Relaxed surfaces of YHf2VO8 (I-42m)

Miller indices refer to the conventional cell with roughly a = 5.1 Å, c = 10.8 Å. A slab's termination, or an adsorbate's site, needn't be the most stable one. Unless it was free, the lattice is the bulk crystal's, which may come from another functional.

A (001) slab (4 Hf, 16 O, 2 V and 2 Y atoms), relaxed in r2SCAN with the first 8 atoms held:
24
Lattice="5.0473 0 0 0 5.0473 0 0 0 25.3238" pbc="T T F"
V 0 0 11.273
Y 2.524 2.524 11.273
O 4.028 1.02 12.225
O 1.02 4.028 12.225
O 1.499 1.499 13.098
O 3.548 3.548 13.098
Hf 2.524 0 13.997
Hf 0 2.524 13.997
O 1.172 1.172 7.65
O 3.875 3.875 7.65
Hf 2.524 0 8.554
Hf 0 2.524 8.554
O 3.57 1.478 9.407
O 1.478 3.57 9.407
O 1.025 1.025 10.34
O 4.022 4.022 10.34
O 4.01 1.038 14.887
O 1.038 4.01 14.887
O 1.448 1.448 15.783
O 3.6 3.6 15.783
Y 0 0 16.63
V 2.524 2.524 16.698
O 3.52 1.527 17.616
O 1.527 3.52 17.616

A (110) slab (6 Hf, 24 O, 3 V and 3 Y atoms), relaxed in r2SCAN:
36
Lattice="6.5133 0 0 -2.6021 5.971 0 0 0 26.007" pbc="T T F"
O -1.493 5.118 7.776
O 1.53 3.137 8.124
Hf -0.13 4.224 8.721
Y 6.295 0.016 9.235
O -0.759 2.288 9.345
O 1.394 5.575 9.344
V 2.145 2.734 9.656
O 1.862 1.053 9.812
O 3.573 3.665 9.812
O -0.96 4.768 10.596
O 1.092 3.424 10.867
Hf 5.11 2.827 11.175
Hf 0.642 5.95 11.174
O 5.558 0.498 11.444
O 3.358 1.939 11.634
V 6.281 0.025 13.003
O 1.371 0.571 13.003
O -0.489 2.684 13.003
Y 1.799 2.96 13.003
O 3.819 4.308 13.003
O 1.138 5.169 13.003
O 3.358 1.939 14.373
O 5.558 0.498 14.563
Hf 5.11 2.827 14.832
Hf 0.642 5.95 14.833
O 1.092 3.424 15.14
O -0.96 4.768 15.411
O 1.862 1.053 16.195
O 3.573 3.665 16.195
V 2.145 2.734 16.35
O -0.759 2.288 16.662
O 1.394 5.575 16.663
Y 6.295 0.016 16.772
Hf -0.13 4.224 17.286
O 1.53 3.137 17.883
O -1.493 5.118 18.231

A (112) slab (8 Hf, 32 O, 4 V and 4 Y atoms), relaxed in r2SCAN with the first 20 atoms held:
48
Lattice="6.5133 0 0 0 7.138 0 0 0 26.5141" pbc="T T F"
O 4.923 0 11.424
Y 2.602 0 11.636
Hf 5.859 1.784 11.636
V 2.602 3.569 11.636
Hf 5.859 5.353 11.636
O 3.399 2.127 12.158
O 3.399 5.011 12.158
O 1.015 3.569 12.32
O 0.64 0 12.893
O 5.633 2.12 13.621
O 5.633 5.018 13.621
O 3.335 0 13.848
O 2.967 3.569 14.41
V 0.646 0 14.621
Hf 3.903 1.784 14.621
Y 0.646 3.569 14.621
Hf 3.903 5.353 14.621
O 1.443 1.442 15.143
O 1.443 5.696 15.143
O 5.573 0 15.306
O 3.423 1.803 7.655
O 0.928 0.339 7.782
O 2.756 4.907 7.787
O 0.283 3.609 8.178
O 5.234 6.072 8.312
V 4.332 0.458 8.519
Y 4.491 3.775 8.525
Hf 1.097 5.576 8.456
Hf 1.444 1.973 8.666
O 5.3 1.539 9.362
O 3.011 0.044 9.461
O 2.661 3.406 9.932
O 0.977 5.699 10.484
O 1.052 1.469 10.617
O 5.298 3.67 10.769
O 5.31 3.57 15.965
O 3.666 1.45 16.565
O 3.666 5.689 16.564
O 1.554 3.569 16.966
O 0.755 0 17.113
Hf 1.868 1.602 17.483
Hf 1.868 5.536 17.484
Y 5.007 0 17.636
V 5.462 3.569 17.739
O 6.238 2.048 18.227
O 6.238 5.09 18.228
O 3.973 3.57 18.427
O 2.809 0 18.568

A (105) slab (12 Hf, 48 O, 6 V and 6 Y atoms), relaxed in r2SCAN with the first 27 atoms held:
72
Lattice="5.0473 0 0 -2.5237 13.7443 0 0 0 27.5057" pbc="T T F"
Hf 0 5.557 11.622
O -1.504 9.957 11.652
O -1.024 7.289 11.852
V 2.524 11.27 12.122
O 1.499 1.507 12.392
Hf 2.524 3.24 12.622
O -1.504 12.584 12.592
O 1.504 7.195 12.844
O 1.024 4.536 13.041
Y 0 8.954 13.122
O 1.024 13.371 13.204
O 1.504 10.712 13.401
Hf 0 0.923 13.623
O 3.543 5.323 13.653
O 4.023 2.656 13.853
V 2.524 6.637 14.123
O -1.024 10.618 14.392
O 3.543 7.95 14.593
Hf 0 12.35 14.623
O 1.504 2.561 14.845
O -1.499 13.647 15.042
Y 0 4.32 15.123
O 1.024 8.737 15.205
O 1.504 6.078 15.402
Hf 2.524 10.033 15.623
O 3.543 0.689 15.653
O 1.499 11.766 15.854
O 1.136 5.598 7.712
O 1.361 11.245 8.161
O 0.942 8.329 8.372
O 4.008 2.939 8.706
V 0.442 6.77 8.67
Hf 2.376 12.659 9.007
Y 2.523 4.474 9.178
O 3.865 6.394 9.188
O -1.452 9.165 9.187
O 3.686 0.385 9.28
O 1.003 0.939 9.543
Hf 0.176 10.267 9.453
O -0.92 11.98 9.739
V -0.194 2.123 9.933
O 1.354 6.393 10.205
O 0.894 3.578 10.408
Hf 2.717 8.128 10.554
O 1.557 11.902 10.761
O 1.078 9.254 10.952
Y -0.019 13.726 11.09
O 3.419 4.466 11.187
O 3.931 1.831 11.391
V 2.556 2 16.115
O -1.016 5.916 16.243
O 3.622 3.263 16.568
Hf 0.045 7.565 16.716
O -1.042 11.641 16.811
O -1.357 9.047 16.938
Y 2.467 13.307 17.237
O 1.136 4.2 17.333
O 1.473 1.427 17.397
O 1.246 9.878 17.679
Hf 2.793 5.477 17.755
O 1.516 7.063 17.976
V 0.006 11.076 18.118
O 3.968 1.351 18.372
Hf 0 3.061 18.544
O -1.039 7.048 18.53
O 0.839 12.461 18.646
Y 2.769 8.695 18.847
O 3.681 4.324 19.104
O -1.597 13.21 19.154
Hf 2.227 0.805 19.267
O -0.823 10.342 19.384
O 1.229 2.349 19.933
